Relaxed structures from a DFT study of these cases, among others:
- a bilayer of WSSe (Se-W-S from the bottom) on MoSSe (Se-Mo-S from the bottom) in AbA BaB stacking; sites lettered from the bottom, anions in capitals, strained to a common lattice
- a bilayer of WSSe (Se-W-S from the bottom) on MoSSe (Se-Mo-S from the bottom) in AbA CbC stacking; sites lettered from the bottom, anions in capitals, strained to a common lattice
- a bilayer of WSSe (Se-W-S from the bottom) on MoSSe (Se-Mo-S from the bottom) midway between AbA BaB and AbA CbC stacking; sites lettered from the bottom, anions in capitals, strained to a common lattice
- a bilayer of WSSe (Se-W-S from the bottom) on MoSSe (Se-Mo-S from the bottom) in AbA AcA stacking; sites lettered from the bottom, anions in capitals, strained to a common lattice
- a bilayer of WSSe (Se-W-S from the bottom) on MoSSe (Se-Mo-S from the bottom) sliding from AbA BaB to AbA CbC stacking; sites lettered from the bottom, anions in capitals, strained to a common lattice
- a bilayer of WSSe (Se-W-S from the bottom) on MoSSe (Se-Mo-S from the bottom) with its upper layer shifted 1/6 of the cell's long diagonal from AbA AcA stacking; sites lettered from the bottom, anions in capitals, strained to a common lattice
- a bilayer of WSSe (Se-W-S from the bottom) on MoSSe (Se-Mo-S from the bottom) with its upper layer shifted 5/12 of the cell's long diagonal from AbA AcA stacking; sites lettered from the bottom, anions in capitals, strained to a common lattice
- a bilayer of WSSe (Se-W-S from the bottom) on MoSSe (Se-Mo-S from the bottom) with its upper layer shifted 7/12 of the cell's long diagonal from AbA AcA stacking; sites lettered from the bottom, anions in capitals, strained to a common lattice

They can include metastable forms, forms that only their symmetry keeps from distorting, and reference structures, such as a clean host or a free molecule. Many lattices were held, and may come from another functional.

A free-standing sheet (1 Mo, 2 S, 2 Se and 1 W atoms), relaxed in r2SCAN+rVV10:
6
Lattice="2.8026 -1.6181 0 2.8026 1.6181 0 0 0 24" pbc="T T F"
Se 0 0 6.894
Mo 1.868 0 8.588
S 0 0 10.113
Se 0 0 13.873
W 3.737 0 15.575
S 0 0 17.107

A free-standing sheet (1 Mo, 2 S, 2 Se and 1 W atoms), relaxed in r2SCAN+rVV10 with the layers' lateral shift held:
6
Lattice="2.8026 -1.6181 0 2.8026 1.6181 0 0 0 24" pbc="T T F"
Se 0.003 0 7.014
Mo 1.868 0 8.708
S 5.603 0 10.234
Se 0.937 0 13.752
W 4.671 0 15.454
S 0.932 0 16.986

A free-standing sheet (1 Mo, 2 S, 2 Se and 1 W atoms), relaxed in r2SCAN+rVV10:
6
Lattice="2.8026 -1.6181 0 2.8026 1.6181 0 0 0 24" pbc="T T F"
Se 0 0 7.179
Mo 1.868 0 8.873
S 0 0 10.399
Se 1.868 0 13.587
W 0 0 15.289
S 1.868 0 16.821

A free-standing sheet (1 Mo, 2 S, 2 Se and 1 W atoms), relaxed in r2SCAN+rVV10 with the layers' lateral shift held:
6
Lattice="2.8026 -1.6181 0 2.8026 1.6181 0 0 0 24" pbc="T T F"
Se 5.603 0 7.149
Mo 1.869 0 8.843
S 0.001 0 10.369
Se 2.334 0 13.617
W 0.467 0 15.319
S 2.337 0 16.851

A free-standing sheet (1 Mo, 2 S, 2 Se and 1 W atoms), relaxed in r2SCAN+rVV10 with the layers' lateral shift held:
6
Lattice="2.8026 -1.6181 0 2.8026 1.6181 0 0 0 24" pbc="T T F"
Se 5.604 0 7.116
Mo 1.869 0 8.811
S 0.001 0 10.336
Se 2.802 0 13.65
W 0.934 0 15.352
S 2.803 0 16.884

A free-standing sheet (1 Mo, 2 S, 2 Se and 1 W atoms), relaxed in r2SCAN+rVV10 with the layers' lateral shift held:
6
Lattice="2.8026 -1.6181 0 2.8026 1.6181 0 0 0 24" pbc="T T F"
Se 0 0 7.121
Mo 1.869 0 8.815
S 5.605 0 10.341
Se 3.27 0 13.646
W 1.401 0 15.347
S 3.269 0 16.879

A free-standing sheet (1 Mo, 2 S, 2 Se and 1 W atoms), relaxed in r2SCAN+rVV10:
6
Lattice="2.8026 -1.6181 0 2.8026 1.6181 0 0 0 24" pbc="T T F"
Se 0 0 7.139
Mo 1.868 0 8.833
S 0 0 10.359
Se 3.737 0 13.628
W 1.868 0 15.329
S 3.737 0 16.861

A free-standing sheet (1 Mo, 2 S, 2 Se and 1 W atoms), relaxed in r2SCAN+rVV10 with the layers' lateral shift held:
6
Lattice="2.8026 -1.6181 0 2.8026 1.6181 0 0 0 24" pbc="T T F"
Se 5.603 0 7.004
Mo 1.868 0 8.698
S 0.002 0 10.224
Se 4.669 0 13.762
W 2.803 0 15.464
S 4.673 0 16.996

A free-standing sheet (1 Mo, 2 S, 2 Se and 1 W atoms), relaxed in rev-vdW-DF2:
6
Lattice="2.7979 -1.6154 0 2.7979 1.6154 0 0 0 24" pbc="T T F"
Se 0 0 6.907
Mo 1.865 0 8.618
S 0 0 10.155
Se 0 0 13.825
W 3.731 0 15.548
S 0 0 17.094

A free-standing sheet (1 Mo, 2 S, 2 Se and 1 W atoms), relaxed in rev-vdW-DF2 with the layers' lateral shift held:
6
Lattice="2.7979 -1.6154 0 2.7979 1.6154 0 0 0 24" pbc="T T F"
Se 0.003 0 7.022
Mo 1.865 0 8.733
S 5.593 0 10.27
Se 0.935 0 13.71
W 4.663 0 15.433
S 0.93 0 16.979

A free-standing sheet (1 Mo, 2 S, 2 Se and 1 W atoms), relaxed in rev-vdW-DF2:
6
Lattice="2.7979 -1.6154 0 2.7979 1.6154 0 0 0 24" pbc="T T F"
Se 0 0 7.191
Mo 1.865 0 8.902
S 0 0 10.44
Se 1.865 0 13.54
W 0 0 15.264
S 1.865 0 16.81

A free-standing sheet (1 Mo, 2 S, 2 Se and 1 W atoms), relaxed in rev-vdW-DF2 with the layers' lateral shift held:
6
Lattice="2.7979 -1.6154 0 2.7979 1.6154 0 0 0 24" pbc="T T F"
Se 5.594 0 7.159
Mo 1.866 0 8.871
S 0.002 0 10.409
Se 2.33 0 13.572
W 0.466 0 15.295
S 2.333 0 16.841

A free-standing sheet (1 Mo, 2 S, 2 Se and 1 W atoms), relaxed in rev-vdW-DF2 with the layers' lateral shift held:
6
Lattice="2.7979 -1.6154 0 2.7979 1.6154 0 0 0 24" pbc="T T F"
Se 5.595 0 7.123
Mo 1.866 0 8.835
S 0.001 0 10.372
Se 2.798 0 13.608
W 0.932 0 15.331
S 2.799 0 16.877

A free-standing sheet (1 Mo, 2 S, 2 Se and 1 W atoms), relaxed in rev-vdW-DF2 with the layers' lateral shift held:
6
Lattice="2.7979 -1.6154 0 2.7979 1.6154 0 0 0 24" pbc="T T F"
Se 0 0 7.129
Mo 1.866 0 8.841
S -0.001 0 10.378
Se 3.265 0 13.603
W 1.399 0 15.325
S 3.264 0 16.871

A free-standing sheet (1 Mo, 2 S, 2 Se and 1 W atoms), relaxed in rev-vdW-DF2:
6
Lattice="2.7979 -1.6154 0 2.7979 1.6154 0 0 0 24" pbc="T T F"
Se 0 0 7.152
Mo 1.865 0 8.864
S 0 0 10.401
Se 3.731 0 13.58
W 1.865 0 15.302
S 3.731 0 16.848

A free-standing sheet (1 Mo, 2 S, 2 Se and 1 W atoms), relaxed in rev-vdW-DF2 with the layers' lateral shift held:
6
Lattice="2.7979 -1.6154 0 2.7979 1.6154 0 0 0 24" pbc="T T F"
Se 5.594 0 7.009
Mo 1.865 0 8.72
S 0.002 0 10.257
Se 4.661 0 13.723
W 2.798 0 15.446
S 4.665 0 16.992

A free-standing sheet (1 Mo, 2 S, 2 Se and 1 W atoms), relaxed in optB86b-vdW:
6
Lattice="2.796 -1.6143 0 2.796 1.6143 0 0 0 24" pbc="T T F"
Se 0 0 6.902
Mo 1.864 0 8.614
S 0 0 10.151
Se 0 0 13.828
W 3.728 0 15.552
S 0 0 17.098

A free-standing sheet (1 Mo, 2 S, 2 Se and 1 W atoms), relaxed in optB86b-vdW with the layers' lateral shift held:
6
Lattice="2.796 -1.6143 0 2.796 1.6143 0 0 0 24" pbc="T T F"
Se 0.003 0 7.015
Mo 1.864 0 8.727
S 5.589 0 10.265
Se 0.934 0 13.715
W 4.66 0 15.439
S 0.93 0 16.985

A free-standing sheet (1 Mo, 2 S, 2 Se and 1 W atoms), relaxed in optB86b-vdW:
6
Lattice="2.796 -1.6143 0 2.796 1.6143 0 0 0 24" pbc="T T F"
Se 0 0 7.183
Mo 1.864 0 8.895
S 0 0 10.434
Se 1.864 0 13.547
W 0 0 15.271
S 1.864 0 16.817

A free-standing sheet (1 Mo, 2 S, 2 Se and 1 W atoms), relaxed in optB86b-vdW with the layers' lateral shift held:
6
Lattice="2.796 -1.6143 0 2.796 1.6143 0 0 0 24" pbc="T T F"
Se 5.59 0 7.151
Mo 1.864 0 8.863
S 0.001 0 10.401
Se 2.329 0 13.579
W 0.466 0 15.302
S 2.331 0 16.849

A free-standing sheet (1 Mo, 2 S, 2 Se and 1 W atoms), relaxed in optB86b-vdW with the layers' lateral shift held:
6
Lattice="2.796 -1.6143 0 2.796 1.6143 0 0 0 24" pbc="T T F"
Se 5.591 0 7.115
Mo 1.864 0 8.827
S 0.001 0 10.365
Se 2.796 0 13.615
W 0.932 0 15.338
S 2.797 0 16.885

A free-standing sheet (1 Mo, 2 S, 2 Se and 1 W atoms), relaxed in optB86b-vdW with the layers' lateral shift held:
6
Lattice="2.796 -1.6143 0 2.796 1.6143 0 0 0 24" pbc="T T F"
Se 0 0 7.121
Mo 1.864 0 8.833
S 0 0 10.37
Se 3.263 0 13.61
W 1.398 0 15.332
S 3.262 0 16.879

A free-standing sheet (1 Mo, 2 S, 2 Se and 1 W atoms), relaxed in optB86b-vdW:
6
Lattice="2.796 -1.6143 0 2.796 1.6143 0 0 0 24" pbc="T T F"
Se 0 0 7.142
Mo 1.864 0 8.855
S 0 0 10.392
Se 3.728 0 13.589
W 1.864 0 15.311
S 3.728 0 16.858

A free-standing sheet (1 Mo, 2 S, 2 Se and 1 W atoms), relaxed in optB86b-vdW with the layers' lateral shift held:
6
Lattice="2.796 -1.6143 0 2.796 1.6143 0 0 0 24" pbc="T T F"
Se 5.59 0 7.002
Mo 1.864 0 8.714
S 0.002 0 10.251
Se 4.658 0 13.729
W 2.796 0 15.452
S 4.662 0 16.999

A free-standing sheet (1 Mo, 2 S, 2 Se and 1 W atoms), relaxed in LDA:
6
Lattice="2.7595 -1.5932 0 2.7595 1.5932 0 0 0 24" pbc="T T F"
Se 0 0 6.937
Mo 1.84 0 8.632
S 0 0 10.153
Se 0 0 13.823
W 3.679 0 15.531
S 0 0 17.063

A free-standing sheet (1 Mo, 2 S, 2 Se and 1 W atoms), relaxed in LDA with the layers' lateral shift held:
6
Lattice="2.7595 -1.5932 0 2.7595 1.5932 0 0 0 24" pbc="T T F"
Se 0.002 0 7.072
Mo 1.839 0 8.767
S 5.517 0 10.289
Se 0.922 0 13.688
W 4.599 0 15.396
S 0.918 0 16.928

A free-standing sheet (1 Mo, 2 S, 2 Se and 1 W atoms), relaxed in LDA:
6
Lattice="2.7595 -1.5932 0 2.7595 1.5932 0 0 0 24" pbc="T T F"
Se 0 0 7.278
Mo 1.84 0 8.972
S 0 0 10.496
Se 1.84 0 13.481
W 0 0 15.19
S 1.84 0 16.723

A free-standing sheet (1 Mo, 2 S, 2 Se and 1 W atoms), relaxed in LDA with the layers' lateral shift held:
6
Lattice="2.7595 -1.5932 0 2.7595 1.5932 0 0 0 24" pbc="T T F"
Se 5.517 0 7.24
Mo 1.84 0 8.935
S 0.002 0 10.458
Se 2.298 0 13.519
W 0.46 0 15.227
S 2.301 0 16.76

A free-standing sheet (1 Mo, 2 S, 2 Se and 1 W atoms), relaxed in LDA with the layers' lateral shift held:
6
Lattice="2.7595 -1.5932 0 2.7595 1.5932 0 0 0 24" pbc="T T F"
Se 5.518 0 7.192
Mo 1.84 0 8.887
S 0.001 0 10.41
Se 2.759 0 13.567
W 0.92 0 15.275
S 2.76 0 16.808

A free-standing sheet (1 Mo, 2 S, 2 Se and 1 W atoms), relaxed in LDA with the layers' lateral shift held:
6
Lattice="2.7595 -1.5932 0 2.7595 1.5932 0 0 0 24" pbc="T T F"
Se 0 0 7.191
Mo 1.84 0 8.887
S 0 0 10.409
Se 3.22 0 13.568
W 1.38 0 15.276
S 3.219 0 16.808

A free-standing sheet (1 Mo, 2 S, 2 Se and 1 W atoms), relaxed in LDA:
6
Lattice="2.7595 -1.5932 0 2.7595 1.5932 0 0 0 24" pbc="T T F"
Se 0 0 7.218
Mo 1.84 0 8.913
S 0 0 10.435
Se 3.679 0 13.542
W 1.84 0 15.249
S 3.679 0 16.782

A free-standing sheet (1 Mo, 2 S, 2 Se and 1 W atoms), relaxed in LDA with the layers' lateral shift held:
6
Lattice="2.7595 -1.5932 0 2.7595 1.5932 0 0 0 24" pbc="T T F"
Se 5.518 0 7.049
Mo 1.84 0 8.744
S 0.001 0 10.266
Se 4.598 0 13.711
W 2.759 0 15.419
S 4.6 0 16.951

A free-standing sheet (1 Mo, 2 S, 2 Se and 1 W atoms), relaxed in r2SCAN+rVV10 with the layers' lateral shift held:
6
Lattice="2.8026 -1.6181 0 2.8026 1.6181 0 0 0 24" pbc="T T F"
Se 2.802 1.615 7.069
Mo 1.869 0 8.763
S 2.803 -1.615 10.289
Se 2.802 0.402 13.698
W 0.934 0.405 15.399
S 2.803 0.407 16.931
